Relaxed structures: Cmcm V2B3(010) on P63/mmc Ta2GaC(0001)

7 cells of V2B3(010) on 8 of Ta2GaC(0001), with [100] along [11-20]; the film is strained by +3.3% and +2.5% in the plane and −0.8% along its normal. The learned potential PET-MAD placed the film on the substrate, for up to three pairs of terminations. DFT then relaxed up to 6 Å on each side of the interface, with the rest of the substrate held and the rest of the film rigid, and the same atoms of each slab alone.

The interface (84 B, 16 C, 16 Ga, 32 Ta and 56 V atoms), relaxed in r2SCAN+rVV10:
204
Lattice="3.0966 0 0 0 21.4537 0 0 0 43.2" pbc="T T F"
Ga 0.002 1.788 6.632
Ga 1.55 4.469 6.632
Ga 0.002 7.151 6.632
Ga 1.55 9.833 6.632
Ga 0.002 12.514 6.632
Ga 1.55 15.196 6.632
Ga 0.002 17.878 6.632
Ga 1.55 20.559 6.632
Ta 1.55 0.899 8.758
Ta 0.001 3.58 8.758
Ta 1.55 6.262 8.758
Ta 0.001 8.944 8.758
Ta 1.55 11.626 8.758
Ta 0.001 14.307 8.758
Ta 1.55 16.989 8.758
Ta 0.001 19.671 8.758
C 0.002 0.003 9.993
C 1.55 2.685 9.993
C 0.002 5.367 9.993
C 1.55 8.049 9.993
C 0.002 10.73 9.993
C 1.55 13.412 9.993
C 0.002 16.094 9.993
C 1.55 18.775 9.993
Ta 0 1.792 11.251
Ta 1.548 4.474 11.251
Ta 0 7.156 11.251
Ta 1.548 9.837 11.251
Ta 0 12.519 11.251
Ta 1.548 15.201 11.251
Ta 0 17.882 11.251
Ta 1.548 20.564 11.251
Ga 1.548 0.894 13.404
Ga 0 3.576 13.404
Ga 1.548 6.257 13.404
Ga 0 8.939 13.404
Ga 1.548 11.621 13.404
Ga 0 14.303 13.404
Ga 1.548 16.984 13.404
Ga 0 19.666 13.404
Ta 0.014 17.872 15.441
Ta 1.537 20.579 15.446
Ta 0.001 1.791 15.539
Ta 1.538 4.447 15.621
Ta 3.093 12.552 15.64
Ta 1.55 15.206 15.554
Ta 3.093 7.14 15.66
Ta 1.542 9.852 15.67
C 1.572 18.798 16.593
C 3.084 16.156 16.73
C 3.064 21.419 16.675
C 1.573 2.596 16.815
C 3.052 5.277 16.888
C 1.578 8.015 16.909
C 3.054 10.763 16.904
C 1.573 13.487 16.859
Ta 0.022 19.634 17.846
Ta 1.52 17.125 17.918
Ta 1.495 0.729 17.963
Ta 0.062 3.365 18.13
Ta 0.089 14.484 18.122
Ta 1.451 6.106 18.175
Ta 0.091 8.911 18.189
Ta 1.437 11.719 18.17
V 2.299 16.423 20.225
V 2.148 19.683 20.181
V 2.32 1.423 20.25
V 2.257 4.447 20.288
V 2.296 7.428 20.29
V 2.273 10.39 20.287
V 2.29 13.378 20.275
B 0.737 2.906 20.834
B 0.73 11.904 20.849
B 0.74 14.937 20.816
B 0.71 18.064 20.782
B 0.715 21.263 20.787
B 0.724 5.923 20.859
B 0.742 8.912 20.856
B 0.738 16.537 21.742
B 0.67 19.657 21.699
B 0.743 1.32 21.758
B 0.724 4.386 21.797
B 0.736 7.41 21.807
B 0.731 10.422 21.803
B 0.734 13.454 21.787
V 2.283 15.016 22.647
V 2.259 18.097 22.613
V 2.264 21.206 22.624
V 2.278 2.83 22.665
V 2.276 5.883 22.68
V 2.282 8.919 22.674
V 2.278 11.957 22.669
B 0.723 1.276 23.489
B 0.728 4.343 23.515
B 0.729 7.397 23.522
B 0.728 10.444 23.519
B 0.73 13.5 23.507
B 0.723 16.57 23.478
B 0.715 19.651 23.456
B 0.726 2.8 24.346
B 0.727 15.044 24.34
B 0.721 18.115 24.323
B 0.722 21.182 24.326
B 0.728 5.865 24.357
B 0.727 8.921 24.359
B 0.73 11.977 24.354
V 2.274 1.259 25.202
V 2.274 4.324 25.202
V 2.274 7.389 25.202
V 2.274 10.454 25.202
V 2.274 13.518 25.202
V 2.274 16.583 25.202
V 2.274 19.648 25.202
B 0.725 2.791 26.063
B 0.725 5.856 26.063
B 0.725 8.921 26.063
B 0.725 11.986 26.063
B 0.725 15.051 26.063
B 0.725 18.116 26.063
B 0.725 21.18 26.063
B 0.724 1.258 26.996
B 0.724 4.323 26.996
B 0.724 7.388 26.996
B 0.724 10.453 26.996
B 0.724 13.518 26.996
B 0.724 16.582 26.996
B 0.724 19.647 26.996
V 2.273 2.791 27.637
V 2.273 5.856 27.637
V 2.273 8.921 27.637
V 2.273 11.985 27.637
V 2.273 15.05 27.637
V 2.273 18.115 27.637
V 2.273 21.18 27.637
V 0.724 1.258 29.286
V 0.724 4.322 29.286
V 0.724 7.387 29.286
V 0.724 10.452 29.286
V 0.724 13.517 29.286
V 0.724 16.582 29.286
V 0.724 19.647 29.286
B 2.272 2.79 29.928
B 2.272 5.855 29.928
B 2.272 8.92 29.928
B 2.272 11.985 29.928
B 2.272 15.049 29.928
B 2.272 18.114 29.928
B 2.272 21.179 29.928
B 2.273 1.258 30.861
B 2.273 4.323 30.861
B 2.273 7.388 30.861
B 2.273 10.453 30.861
B 2.273 13.518 30.861
B 2.273 16.582 30.861
B 2.273 19.647 30.861
V 0.725 2.791 31.722
V 0.725 5.856 31.722
V 0.725 8.921 31.722
V 0.725 11.985 31.722
V 0.725 15.05 31.722
V 0.725 18.115 31.722
V 0.725 21.18 31.722
B 2.273 1.26 32.582
B 2.273 4.324 32.582
B 2.273 7.389 32.582
B 2.273 10.454 32.582
B 2.273 13.519 32.582
B 2.273 16.584 32.582
B 2.273 19.649 32.582
B 2.273 2.792 33.419
B 2.273 5.857 33.419
B 2.273 8.922 33.419
B 2.273 11.987 33.419
B 2.273 15.052 33.419
B 2.273 18.116 33.419
B 2.273 21.181 33.419
V 0.725 1.259 34.254
V 0.725 4.324 34.254
V 0.725 7.389 34.254
V 0.725 10.454 34.254
V 0.725 13.519 34.254
V 0.725 16.584 34.254
V 0.725 19.648 34.254
B 2.271 2.792 35.146
B 2.271 5.857 35.146
B 2.271 8.922 35.146
B 2.271 11.987 35.146
B 2.271 15.052 35.146
B 2.271 18.116 35.146
B 2.271 21.181 35.146
B 2.271 1.257 36.104
B 2.271 4.322 36.104
B 2.271 7.387 36.104
B 2.271 10.452 36.104
B 2.271 13.517 36.104
B 2.271 16.581 36.104
B 2.271 19.646 36.104
V 0.722 2.791 36.59
V 0.722 5.856 36.59
V 0.722 8.921 36.59
V 0.722 11.986 36.59
V 0.722 15.051 36.59
V 0.722 18.116 36.59
V 0.722 21.18 36.59

The strained slab of Cmcm V2B3(010) alone (84 B and 56 V atoms), relaxed in r2SCAN+rVV10:
140
Lattice="3.0966 0 0 0 21.4537 0 0 0 30.24" pbc="T T F"
V 2.269 1.256 6.944
V 2.269 4.321 6.944
V 2.269 7.386 6.944
V 2.269 10.451 6.944
V 2.269 13.515 6.944
V 2.269 16.58 6.944
V 2.269 19.645 6.944
B 0.721 2.789 7.491
B 0.721 5.853 7.491
B 0.721 8.918 7.491
B 0.721 11.983 7.491
B 0.721 15.048 7.491
B 0.721 18.113 7.491
B 0.721 21.177 7.491
B 0.721 1.256 8.412
B 0.721 4.321 8.412
B 0.721 7.386 8.412
B 0.721 10.451 8.412
B 0.721 13.515 8.412
B 0.721 16.58 8.412
B 0.721 19.645 8.412
V 2.269 2.789 9.317
V 2.269 5.854 9.317
V 2.269 8.918 9.317
V 2.269 11.983 9.317
V 2.269 15.048 9.317
V 2.269 18.113 9.317
V 2.269 21.178 9.317
B 0.721 1.256 10.157
B 0.721 4.321 10.157
B 0.721 7.386 10.157
B 0.721 10.451 10.157
B 0.721 13.516 10.157
B 0.721 16.58 10.157
B 0.721 19.645 10.157
B 0.721 2.789 10.998
B 0.721 5.854 10.998
B 0.721 8.918 10.998
B 0.721 11.983 10.998
B 0.721 15.048 10.998
B 0.721 18.113 10.998
B 0.721 21.178 10.998
V 2.27 1.256 11.858
V 2.27 4.321 11.858
V 2.27 7.386 11.858
V 2.27 10.451 11.858
V 2.27 13.516 11.858
V 2.27 16.581 11.858
V 2.27 19.645 11.858
B 0.721 2.789 12.719
B 0.721 5.854 12.719
B 0.721 8.918 12.719
B 0.721 11.983 12.719
B 0.721 15.048 12.719
B 0.721 18.113 12.719
B 0.721 21.178 12.719
B 0.72 1.256 13.652
B 0.72 4.32 13.652
B 0.72 7.385 13.652
B 0.72 10.45 13.652
B 0.72 13.515 13.652
B 0.72 16.58 13.652
B 0.72 19.645 13.652
V 2.269 2.788 14.293
V 2.269 5.853 14.293
V 2.269 8.918 14.293
V 2.269 11.982 14.293
V 2.269 15.047 14.293
V 2.269 18.112 14.293
V 2.269 21.177 14.293
V 0.72 1.255 15.942
V 0.72 4.32 15.942
V 0.72 7.385 15.942
V 0.72 10.449 15.942
V 0.72 13.514 15.942
V 0.72 16.579 15.942
V 0.72 19.644 15.942
B 2.268 2.787 16.585
B 2.268 5.852 16.585
B 2.268 8.917 16.585
B 2.268 11.982 16.585
B 2.268 15.047 16.585
B 2.268 18.111 16.585
B 2.268 21.176 16.585
B 2.269 1.255 17.517
B 2.269 4.32 17.517
B 2.269 7.385 17.517
B 2.269 10.45 17.517
B 2.269 13.515 17.517
B 2.269 16.579 17.517
B 2.269 19.644 17.517
V 0.721 2.788 18.378
V 0.721 5.853 18.378
V 0.721 8.918 18.378
V 0.721 11.982 18.378
V 0.721 15.047 18.378
V 0.721 18.112 18.378
V 0.721 21.177 18.378
B 2.269 1.257 19.238
B 2.269 4.322 19.238
B 2.269 7.387 19.238
B 2.269 10.451 19.238
B 2.269 13.516 19.238
B 2.269 16.581 19.238
B 2.269 19.646 19.238
B 2.269 2.789 20.075
B 2.269 5.854 20.075
B 2.269 8.919 20.075
B 2.269 11.984 20.075
B 2.269 15.049 20.075
B 2.269 18.114 20.075
B 2.269 21.178 20.075
V 0.721 1.257 20.91
V 0.721 4.321 20.91
V 0.721 7.386 20.91
V 0.721 10.451 20.91
V 0.721 13.516 20.91
V 0.721 16.581 20.91
V 0.721 19.645 20.91
B 2.267 2.79 21.802
B 2.267 5.854 21.802
B 2.267 8.919 21.802
B 2.267 11.984 21.802
B 2.267 15.049 21.802
B 2.267 18.114 21.802
B 2.267 21.178 21.802
B 2.267 1.255 22.761
B 2.267 4.319 22.761
B 2.267 7.384 22.761
B 2.267 10.449 22.761
B 2.267 13.514 22.761
B 2.267 16.579 22.761
B 2.267 19.643 22.761
V 0.718 2.789 23.247
V 0.718 5.854 23.247
V 0.718 8.918 23.247
V 0.718 11.983 23.247
V 0.718 15.048 23.247
V 0.718 18.113 23.247
V 0.718 21.178 23.247
